Relaxed structures from a DFT study of Ga on C's site in C (Fd-3m)

They can include metastable forms and reference structures, such as a clean host or a free molecule. Learned potentials proposed many of the starting structures, and made any amorphous part.

A periodic cell (C255Ga, charge +1, net moment 2 μB), relaxed in r2SCAN:
256
Lattice="-7.1201 7.1201 7.1201 7.1201 -7.1201 7.1201 7.1201 7.1201 -7.1201" pbc="T T T"
C 6.226 6.23 -6.227
C 7.114 5.343 -5.339
C 5.338 7.12 -5.337
C 6.226 4.45 -4.45
C 4.449 6.23 -4.448
C 3.561 3.56 -3.559
C 7.115 3.561 -3.561
C 5.338 5.34 -3.56
C 3.562 7.123 -3.559
C 2.674 2.671 -2.669
C 9.772 2.671 -2.669
C 4.45 4.449 -2.671
C 8.003 4.452 -2.672
C 2.676 6.237 -2.668
C 6.228 6.23 -2.672
C 4.45 8.011 -2.67
C 2.67 9.789 -2.671
C 3.561 1.78 -1.78
C 7.116 1.779 -1.779
C 1.79 3.565 -1.775
C 5.34 3.555 -1.785
C 8.894 3.561 -1.779
C 3.562 5.342 -1.781
C 7.118 5.337 -1.784
C 1.781 7.124 -1.78
C 5.34 7.119 -1.783
C 3.559 8.9 -1.782
C 10.641 1.769 -1.742
C 2.671 0.892 -0.89
C 6.226 0.89 -0.889
C 9.752 0.884 -0.853
C 0.917 2.68 -0.86
C 4.45 2.669 -0.89
C 8.003 2.667 -0.887
C 6.229 4.439 -0.9
C 2.677 4.455 -0.885
C 0.894 6.24 -0.884
C 4.453 6.227 -0.894
C 2.669 8.012 -0.892
C -0.001 0 0.003
C 3.559 0.004 -0.002
C 7.115 0 0.003
C 10.672 -0.005 0.014
C 1.79 1.78 0.012
C 5.338 1.78 0
C 8.883 1.779 0.017
C 0.004 3.567 0.014
C 3.562 3.559 0.002
C 7.118 3.555 -0.003
C 1.782 5.343 0.003
C 5.343 5.321 -0.018
C -0.001 7.124 0.003
C 3.56 7.12 -0.002
C 1.767 8.901 -0.011
C 2.663 -0.88 0.885
C 6.226 -0.887 0.89
C 9.783 -0.895 0.9
C 0.889 0.893 0.893
C 4.449 0.892 0.89
C 7.999 0.889 0.9
C 11.566 0.888 0.898
C -0.889 2.673 0.898
C 2.676 2.672 0.897
C 6.228 2.668 0.89
C 9.787 2.667 0.896
C 4.453 4.446 0.888
C 8.014 4.44 0.886
C 0.894 4.456 0.9
C -0.89 6.24 0.9
C 2.673 6.233 0.893
C 6.233 6.194 0.855
C 0.886 8.013 0.89
C 4.457 8.008 0.881
C 2.639 9.8 0.863
C 0.879 11.576 0.885
C 5.367 7.073 1.734
C 3.551 -1.766 1.775
C 7.119 -1.777 1.781
C 10.679 -1.783 1.784
C 1.776 0.004 1.781
C 5.338 0.003 1.78
C 8.896 0 1.785
C -0.001 1.781 1.783
C 3.561 1.78 1.783
C 7.115 1.779 1.784
C 10.679 1.779 1.784
C -1.78 3.56 1.784
C 1.781 3.56 1.784
C 5.34 3.557 1.779
C 8.902 3.555 1.781
C -0.002 5.343 1.785
C 3.56 5.337 1.78
C 7.129 5.323 1.771
C -1.78 7.124 1.784
C 1.776 7.12 1.781
C -0.004 8.901 1.78
C 3.533 8.909 1.756
C -1.782 10.677 1.783
C 1.765 10.688 1.775
C 6.373 7.865 2.528
C 6.226 -2.658 2.673
C 9.792 -2.67 2.673
C 2.631 -2.632 2.665
C 0.879 -0.88 2.669
C 4.446 -0.882 2.668
C 8.009 -0.887 2.674
C -0.893 0.892 2.672
C 2.668 0.893 2.67
C 6.227 0.891 2.672
C 9.789 0.89 2.673
C -2.669 2.668 2.673
C 0.889 2.67 2.672
C 4.45 2.669 2.671
C 8.009 2.668 2.671
C 2.669 4.447 2.673
C 6.233 4.443 2.667
C -0.891 4.45 2.673
C -2.669 6.23 2.671
C 0.886 6.23 2.674
C 4.457 6.22 2.668
C -0.893 8.012 2.672
C 2.656 8.013 2.673
C -2.671 9.789 2.671
C 0.881 9.793 2.668
C 3.52 -3.521 3.549
C 7.144 -3.534 3.569
C 1.762 -1.763 3.559
C 5.338 -1.771 3.561
C 8.91 -1.768 3.561
C -0.005 0.004 3.56
C 3.558 0.003 3.559
C 7.119 0.003 3.562
C -1.781 1.78 3.56
C 1.779 1.78 3.56
C 5.339 1.78 3.56
C 8.899 1.78 3.561
C -3.556 3.555 3.56
C -0.004 3.557 3.561
C 3.559 3.558 3.561
C 7.12 3.557 3.559
C -1.781 5.34 3.561
C 1.767 5.328 3.561
C 5.341 5.332 3.559
C -3.558 7.119 3.559
C -0.004 7.12 3.562
C 3.533 7.095 3.569
C -1.781 8.9 3.56
C 1.77 8.901 3.561
C 2.667 -0.884 4.448
C 0.889 0.891 4.448
C 4.451 0.892 4.448
C 2.67 2.669 4.449
C 6.228 2.669 4.449
C -2.67 4.449 4.449
C 8.012 4.446 4.447
C -4.447 6.227 4.447
C 6.231 6.22 4.443
C -2.671 8.011 4.449
C -0.893 9.788 4.448
C 4.448 -2.653 4.451
C 8.037 -2.64 4.46
C 6.231 -0.882 4.453
C 8.009 0.892 4.451
C -0.892 2.668 4.45
C 0.882 4.443 4.453
C 4.448 4.445 4.451
C -0.893 6.23 4.451
C 2.639 6.202 4.461
C 0.881 8.008 4.453
C 6.364 -4.288 4.612
C 4.287 7.874 4.612
C 3.558 -1.775 5.341
C 7.124 -1.766 5.348
C 1.782 0.001 5.336
C 5.34 0.003 5.341
C 0 1.779 5.337
C 3.564 1.779 5.336
C 7.116 1.78 5.338
C -1.781 3.56 5.338
C 1.777 3.557 5.339
C 5.339 3.558 5.34
C 8.897 3.559 5.337
C -3.56 5.342 5.337
C -0.005 5.337 5.34
C 3.554 5.329 5.346
C 7.119 5.337 5.339
C -5.338 7.12 5.339
C -1.782 7.123 5.338
C 1.765 7.115 5.348
C 7.144 -5.332 5.366
C 5.35 -3.522 5.378
C 5.331 7.095 5.366
C 6.226 -6.227 6.243
C 4.448 -4.449 6.247
C 2.67 -2.671 6.229
C 0.894 -0.895 6.221
C 4.452 -0.884 6.233
C -0.887 0.886 6.224
C 2.679 0.89 6.22
C 6.229 0.893 6.231
C -2.672 2.671 6.226
C 0.891 2.666 6.227
C 4.45 2.669 6.23
C 8.002 2.672 6.223
C -0.894 4.45 6.228
C 2.664 4.441 6.235
C 6.227 4.447 6.23
C -4.456 4.455 6.222
C -2.673 6.237 6.223
C 0.879 6.225 6.236
C 6.235 -2.633 6.268
C 4.439 6.202 6.26
C 5.338 -5.339 7.129
C 3.558 -3.559 7.126
C 1.782 -1.784 7.117
C 5.34 -1.764 7.137
C 0.008 -0.009 7.104
C 3.564 0.001 7.117
C -1.779 1.778 7.114
C 1.798 1.775 7.102
C 5.339 1.78 7.12
C -3.566 3.565 7.109
C -0.001 3.558 7.118
C 3.56 3.557 7.122
C 7.115 3.56 7.118
C -5.344 5.343 7.118
C 1.776 5.337 7.123
C 5.339 5.329 7.132
C -1.782 5.352 7.109
C 4.452 -2.668 8.016
C 2.678 -0.895 8.006
C 0.924 0.885 7.975
C 4.451 0.891 8.01
C -0.889 2.662 8.002
C 2.673 2.666 8.008
C 6.227 2.67 8.01
C 0.886 4.446 8.013
C 4.447 4.443 8.017
C -2.681 4.48 7.983
C 3.564 -1.783 8.901
C 1.796 -0.01 8.891
C 0.046 1.752 8.854
C 3.562 1.779 8.9
C -1.79 3.586 8.876
C 1.782 3.559 8.9
C -2.833 2.832 9.657
C 2.68 -2.681 9.791
C 0.925 -0.926 9.786
C 2.676 0.886 9.787
C 0.899 2.662 9.789
C 1.798 -1.799 10.676
C 0.047 -0.048 10.653
Ga -1.763 1.763 10.661
C 1.786 1.778 10.679
C 0.899 0.888 11.563
C 0.886 -0.887 13.347

A periodic cell (C255Ga, net moment 1 μB), relaxed in r2SCAN:
256
Lattice="-7.1201 7.1201 7.1201 7.1201 -7.1201 7.1201 7.1201 7.1201 -7.1201" pbc="T T T"
C 7.118 7.12 -7.116
C 6.226 6.227 -6.225
C 7.114 5.343 -5.339
C 5.337 7.119 -5.336
C 6.227 4.45 -4.448
C 4.449 6.229 -4.447
C 6.226 8.012 -4.448
C 4.451 9.788 -4.448
C 3.561 3.56 -3.559
C 7.116 3.56 -3.56
C 5.339 5.34 -3.559
C 3.561 7.123 -3.558
C 5.339 8.9 -3.559
C 2.675 2.671 -2.669
C 4.45 4.45 -2.67
C 8.004 4.452 -2.672
C 2.676 6.237 -2.668
C 6.228 6.231 -2.671
C 4.45 8.011 -2.67
C 2.669 9.789 -2.671
C 3.561 1.781 -1.78
C 7.116 1.779 -1.779
C 1.79 3.565 -1.775
C 5.34 3.557 -1.783
C 8.896 3.559 -1.78
C 3.562 5.342 -1.78
C 7.118 5.338 -1.784
C 1.781 7.124 -1.78
C 5.34 7.12 -1.781
C 3.559 8.901 -1.781
C 10.635 1.755 -1.734
C 2.672 0.892 -0.889
C 6.227 0.891 -0.89
C 9.753 0.889 -0.853
C 13.343 0.886 -0.877
C 0.917 2.676 -0.861
C 4.45 2.67 -0.89
C 8.004 2.668 -0.887
C 11.564 2.664 -0.877
C 6.229 4.442 -0.897
C 9.79 4.448 -0.892
C 2.677 4.455 -0.885
C 0.893 6.238 -0.885
C 4.452 6.229 -0.891
C 2.668 8.013 -0.891
C 3.559 0.005 -0.003
C 7.114 0.001 0.004
C 10.67 -0.009 0.017
C 1.79 1.78 0.012
C 5.339 1.781 0
C 8.88 1.776 0.019
C 12.457 1.778 0.008
C 0.003 3.565 0.012
C 3.562 3.56 0.003
C 7.118 3.556 -0.002
C 10.679 3.559 0.004
C 1.782 5.343 0.004
C 5.343 5.326 -0.013
C -0.001 7.124 0.003
C 3.561 7.122 0
C 1.765 8.904 -0.013
C 2.664 -0.881 0.886
C 6.225 -0.885 0.888
C 9.784 -0.895 0.9
C 0.889 0.892 0.894
C 4.449 0.893 0.89
C 7.998 0.89 0.901
C 11.565 0.886 0.898
C -0.89 2.671 0.896
C 2.676 2.672 0.897
C 6.228 2.669 0.891
C 9.786 2.667 0.896
C 4.452 4.448 0.89
C 8.013 4.442 0.887
C 0.894 4.455 0.898
C -0.89 6.237 0.897
C 2.673 6.234 0.894
C 6.234 6.203 0.863
C 0.887 8.013 0.89
C 4.454 8.015 0.886
C -0.892 9.789 0.891
C 2.642 9.795 0.863
C 0.881 11.574 0.887
C 5.362 7.088 1.748
C 3.527 8.923 1.748
C 3.55 -1.764 1.772
C 7.118 -1.777 1.78
C 10.679 -1.784 1.786
C 1.775 0.005 1.78
C 5.337 0.003 1.78
C 8.895 0 1.786
C -0.001 1.781 1.783
C 3.561 1.781 1.783
C 7.114 1.779 1.786
C 10.678 1.778 1.784
C -1.78 3.56 1.783
C 1.781 3.56 1.784
C 5.34 3.558 1.78
C 8.902 3.555 1.781
C -0.001 5.343 1.784
C 3.561 5.34 1.783
C 7.128 5.326 1.774
C -1.78 7.123 1.783
C 1.778 7.122 1.783
C -0.003 8.901 1.78
C -1.782 10.675 1.786
C 1.765 10.689 1.774
C 6.223 -2.658 2.666
C 9.792 -2.67 2.673
C 2.633 -2.633 2.669
C 0.878 -0.879 2.671
C 4.445 -0.883 2.667
C 8.009 -0.887 2.673
C 2.668 0.893 2.67
C 6.226 0.892 2.672
C 9.788 0.89 2.673
C 0.889 2.67 2.672
C 4.45 2.67 2.671
C 8.009 2.668 2.672
C -0.891 4.45 2.672
C 2.668 4.448 2.673
C 6.231 4.445 2.669
C -2.669 6.229 2.67
C 0.887 6.23 2.673
C 4.454 6.225 2.675
C -0.891 8.011 2.671
C 2.664 8.015 2.675
C -2.669 9.788 2.672
C 0.884 9.793 2.669
C 3.515 -3.515 3.536
Ga 5.315 8.876 3.536
C 7.142 -3.537 3.564
C 1.76 -1.761 3.556
C 5.337 -1.773 3.559
C 8.91 -1.769 3.561
C -0.006 0.005 3.559
C 3.558 0.003 3.559
C 7.119 0.002 3.561
C 1.779 1.781 3.56
C 5.339 1.78 3.56
C 8.899 1.78 3.561
C -3.556 3.555 3.559
C -0.005 3.557 3.561
C 3.559 3.558 3.561
C 7.119 3.558 3.56
C -1.781 5.34 3.56
C 1.765 5.326 3.564
C 5.34 5.334 3.562
C -3.558 7.119 3.559
C -0.003 7.12 3.561
C 3.527 7.088 3.583
C -1.781 8.9 3.56
C 1.773 8.901 3.562
C 4.444 -2.658 4.444
C 2.666 -0.885 4.447
C 0.888 0.891 4.449
C 4.451 0.892 4.448
C -0.893 2.669 4.45
C 2.669 2.669 4.45
C 6.227 2.669 4.449
C -2.67 4.45 4.449
C 8.011 4.446 4.448
C -4.446 6.227 4.447
C -0.892 6.231 4.45
C 6.228 6.221 4.45
C -2.669 8.012 4.448
C -0.892 9.789 4.449
C 2.66 9.789 4.45
C 8.037 -2.642 4.457
C 6.23 -0.884 4.451
C 8.009 0.892 4.45
C 0.881 4.442 4.451
C 4.447 4.445 4.453
C 2.642 6.203 4.455
C 0.884 8.008 4.453
C 6.383 -4.296 4.605
C 4.318 7.879 4.614
C 3.558 -1.777 5.339
C 7.123 -1.769 5.345
C 1.782 0.001 5.336
C 5.34 0.002 5.34
C -0.001 1.779 5.338
C 3.564 1.779 5.335
C 7.115 1.781 5.337
C -1.782 3.56 5.338
C 1.776 3.556 5.34
C 5.338 3.558 5.341
C 8.896 3.56 5.337
C -3.56 5.343 5.336
C -0.005 5.338 5.34
C 3.553 5.326 5.349
C 7.118 5.337 5.34
C -5.338 7.12 5.339
C -1.782 7.125 5.335
C 1.765 7.114 5.349
C 7.142 -5.336 5.363
C 5.343 -3.537 5.363
C 5.314 7.076 5.386
C 0.893 -0.894 6.223
C 4.451 -0.887 6.231
C -0.889 0.888 6.226
C 2.68 0.89 6.22
C 6.229 0.892 6.23
C -2.673 2.673 6.226
C 0.891 2.668 6.226
C 4.45 2.668 6.23
C 8.001 2.67 6.223
C 2.665 4.442 6.235
C 6.227 4.446 6.233
C -4.455 4.454 6.223
C -0.893 4.453 6.226
C -2.671 6.241 6.22
C 0.881 6.226 6.235
C 8.007 6.231 6.228
C 6.235 -2.642 6.259
C 4.448 6.194 6.267
C 1.782 -1.783 7.117
C 5.339 -1.769 7.132
C 0.008 -0.006 7.106
C 3.564 0 7.117
C -1.78 1.781 7.115
C 1.798 1.776 7.102
C 5.339 1.78 7.12
C -3.567 3.569 7.106
C -0.002 3.559 7.117
C 3.56 3.555 7.124
C 7.115 3.56 7.118
C -5.345 5.343 7.117
C 1.775 5.337 7.124
C 5.335 5.321 7.139
C -1.785 5.359 7.102
C 4.451 -2.67 8.014
C 2.678 -0.895 8.006
C 0.926 0.889 7.975
C 4.451 0.89 8.01
C -0.892 2.669 8.001
C 2.674 2.667 8.008
C 0.886 4.448 8.012
C 4.449 4.439 8.021
C -2.672 4.487 7.975
C 3.564 -1.784 8.9
C 1.795 -0.009 8.892
C 0.044 1.755 8.857
C 3.562 1.778 8.9
C -1.806 3.606 8.857
C 1.782 3.559 8.9
C -0.729 0.759 9.659
C -2.802 2.833 9.659
C 2.68 -2.681 9.791
C 0.926 -0.926 9.789
C 2.676 0.886 9.787
C 0.901 2.664 9.786
C 1.798 -1.799 10.676
C 0.044 -0.044 10.656
C 1.786 1.778 10.679
C 0.901 0.886 11.565

A periodic cell (C255Ga, charge -1), relaxed in r2SCAN:
256
Lattice="-7.1201 7.1201 7.1201 7.1201 -7.1201 7.1201 7.1201 7.1201 -7.1201" pbc="T T T"
C 6.226 6.228 -6.226
C 7.114 5.343 -5.34
C 5.338 7.12 -5.338
C 6.227 4.45 -4.449
C 4.449 6.23 -4.448
C 3.561 3.56 -3.558
C 7.117 3.56 -3.561
C 5.339 5.34 -3.56
C 3.563 7.125 -3.558
C 2.674 2.672 -2.668
C 4.45 4.45 -2.67
C 8.006 4.452 -2.672
C 2.678 6.24 -2.67
C 6.228 6.23 -2.671
C 4.451 8.012 -2.671
C 3.561 1.781 -1.78
C 7.117 1.779 -1.779
C 1.793 3.567 -1.772
C 5.34 3.555 -1.784
C 8.898 3.558 -1.782
C 3.563 5.343 -1.78
C 7.119 5.337 -1.784
C 1.782 7.125 -1.78
C 5.34 7.12 -1.782
C 3.559 8.901 -1.782
C 10.642 1.754 -1.742
C 2.672 0.892 -0.888
C 6.227 0.891 -0.89
C 9.757 0.891 -0.858
C 0.921 2.669 -0.858
C 4.45 2.669 -0.89
C 8.006 2.667 -0.888
C 6.228 4.44 -0.899
C 2.676 4.454 -0.886
C 0.893 6.238 -0.886
C 4.451 6.228 -0.893
C 2.667 8.013 -0.893
C 3.559 0.005 -0.003
C 7.114 0 0.004
C 10.672 -0.007 0.014
C 1.796 1.785 0.017
C 5.339 1.78 0
C 8.882 1.775 0.017
C 0.006 3.567 0.014
C 3.563 3.56 0.004
C 7.119 3.555 -0.003
C 1.783 5.344 0.004
C 5.344 5.323 -0.016
C -0.001 7.125 0.004
C 3.561 7.122 -0.001
C 1.762 8.905 -0.016
C 2.665 -0.883 0.887
C 6.226 -0.887 0.889
C 9.785 -0.894 0.898
C 0.891 0.892 0.894
C 4.449 0.892 0.891
C 7.999 0.891 0.9
C 11.567 0.888 0.895
C -0.889 2.672 0.895
C 2.678 2.669 0.9
C 6.228 2.668 0.891
C 9.787 2.667 0.894
C 4.451 4.447 0.889
C 8.013 4.442 0.887
C 0.893 4.454 0.898
C -0.892 6.24 0.9
C 2.672 6.233 0.893
C 6.228 6.198 0.859
C 0.885 8.013 0.889
C 4.451 8.012 0.884
C 2.637 9.789 0.859
C 0.881 11.574 0.887
C 5.364 7.083 1.743
C 3.522 8.926 1.743
C 3.552 -1.766 1.773
C 7.117 -1.779 1.783
C 10.679 -1.783 1.785
C 1.776 0.005 1.78
C 5.338 0.002 1.78
C 8.896 0 1.785
C -0.001 1.781 1.782
C 3.563 1.781 1.785
C 7.114 1.779 1.785
C 10.679 1.779 1.782
C -1.78 3.56 1.782
C 1.782 3.56 1.785
C 5.34 3.558 1.78
C 8.902 3.555 1.78
C -0.001 5.343 1.785
C 3.561 5.339 1.783
C 7.126 5.326 1.773
C -1.78 7.125 1.785
C 1.778 7.122 1.783
C -0.003 8.901 1.78
C -1.783 10.675 1.785
C 1.765 10.687 1.773
C 6.227 -2.663 2.673
C 9.792 -2.668 2.673
C 2.637 -2.638 2.671
C 0.879 -0.881 2.671
C 4.447 -0.885 2.668
C 8.011 -0.887 2.673
C -0.893 0.892 2.672
C 2.669 0.891 2.671
C 6.227 0.891 2.672
C 9.789 0.891 2.672
C -2.669 2.668 2.672
C 0.889 2.669 2.672
C 4.451 2.669 2.672
C 8.009 2.668 2.671
C -0.892 4.45 2.672
C 2.667 4.446 2.673
C 6.231 4.445 2.668
C -2.67 6.23 2.671
C 0.885 6.228 2.673
C 4.451 6.223 2.673
C -0.892 8.012 2.672
C 2.662 8.012 2.673
C -2.67 9.788 2.672
C 0.884 9.792 2.668
C 3.522 -3.523 3.535
C 7.156 -3.523 3.586
C 1.762 -1.763 3.556
C 5.339 -1.775 3.56
C 8.916 -1.763 3.565
C -0.006 0.004 3.559
C 3.559 0.002 3.559
C 7.119 0.002 3.562
C -1.781 1.78 3.56
C 1.779 1.78 3.56
C 5.339 1.78 3.56
C 8.899 1.78 3.56
C -3.557 3.555 3.559
C -0.006 3.555 3.562
C 3.559 3.558 3.562
C 7.119 3.558 3.559
C -1.781 5.34 3.56
C 1.762 5.323 3.565
C 5.339 5.335 3.561
C -3.559 7.12 3.559
C -0.003 7.12 3.562
C 3.522 7.083 3.586
C -1.781 8.9 3.56
C 1.774 8.9 3.56
C 4.451 -2.663 4.448
C 8.041 -2.638 4.45
C 2.667 -0.887 4.448
C 0.889 0.89 4.449
C 4.451 0.891 4.449
C 8.009 0.891 4.45
C -0.893 2.668 4.449
C 2.669 2.668 4.45
C 6.227 2.669 4.449
C 9.789 2.669 4.449
C -2.671 4.45 4.449
C 0.879 4.44 4.45
C 8.011 4.447 4.448
C -4.448 6.228 4.448
C -0.893 6.23 4.45
C 2.637 6.198 4.45
C 6.227 6.223 4.448
C -2.67 8.012 4.449
C -0.892 9.788 4.449
C 2.662 9.788 4.448
C 6.231 -0.885 4.452
C 4.447 4.445 4.452
C 0.884 8.008 4.452
C 6.367 -4.312 4.589
C 4.311 7.872 4.589
C 3.561 -1.779 5.338
C 7.126 -1.766 5.348
C 1.782 0 5.336
C 5.34 0.002 5.341
C -0.001 1.779 5.338
C 3.563 1.779 5.336
C 7.114 1.781 5.336
C -1.782 3.56 5.338
C 1.776 3.555 5.341
C 5.338 3.558 5.341
C 8.896 3.56 5.336
C -3.561 5.343 5.336
C -0.006 5.337 5.341
C 3.552 5.326 5.348
C 7.117 5.339 5.338
C -1.783 7.125 5.336
C 1.765 7.113 5.348
C 7.156 -5.315 5.378
C 5.364 -3.523 5.378
C 5.313 7.083 5.378
C 6.227 -6.228 6.237
C 4.451 -4.452 6.237
C 2.672 -2.673 6.228
C 0.893 -0.894 6.223
C 4.451 -0.887 6.232
C -0.889 0.888 6.226
C 2.678 0.89 6.221
C 6.228 0.891 6.23
C -2.673 2.672 6.226
C 0.891 2.667 6.227
C 4.449 2.668 6.23
C 7.999 2.669 6.221
C 2.665 4.442 6.234
C 6.226 4.447 6.232
C -4.455 4.454 6.223
C -0.894 4.452 6.227
C -2.671 6.24 6.221
C 0.881 6.226 6.234
C 6.228 -2.638 6.262
C 4.45 6.198 6.262
C 7.117 -7.118 7.122
C 5.339 -5.34 7.125
C 3.561 -3.562 7.122
C 1.783 -1.784 7.117
C 5.344 -1.763 7.137
C 0.006 -0.007 7.107
C 3.563 0 7.117
C -1.781 1.78 7.116
C 1.796 1.775 7.104
C 5.339 1.78 7.121
C -3.568 3.567 7.107
C -0.003 3.558 7.119
C 3.559 3.555 7.124
C 7.114 3.56 7.117
C -5.345 5.344 7.117
C 1.775 5.336 7.124
C 5.334 5.323 7.137
C -1.786 5.357 7.104
C 4.451 -2.668 8.014
C 2.676 -0.894 8.007
C 0.921 0.891 7.979
C 4.45 0.89 8.011
C -0.893 2.668 8.004
C 2.672 2.667 8.009
C 6.227 2.669 8.011
C 0.886 4.447 8.013
C 4.449 4.44 8.02
C -2.671 4.482 7.979
C 3.563 -1.783 8.9
C 1.793 -0.007 8.893
C 0.036 1.754 8.863
C 3.561 1.779 8.9
C -1.807 3.597 8.863
C 1.78 3.558 8.903
C -0.753 0.752 9.652
C -2.809 2.808 9.652
C 2.678 -2.68 9.791
C 0.921 -0.922 9.791
C 2.674 0.888 9.789
C 0.896 2.668 9.793
C 1.796 -1.797 10.676
C 0.036 -0.037 10.655
Ga -1.781 1.78 10.681
C 1.784 1.78 10.681
C 0.896 0.892 11.568
C 1.78 0.002 12.458
C 0.886 -0.887 13.348
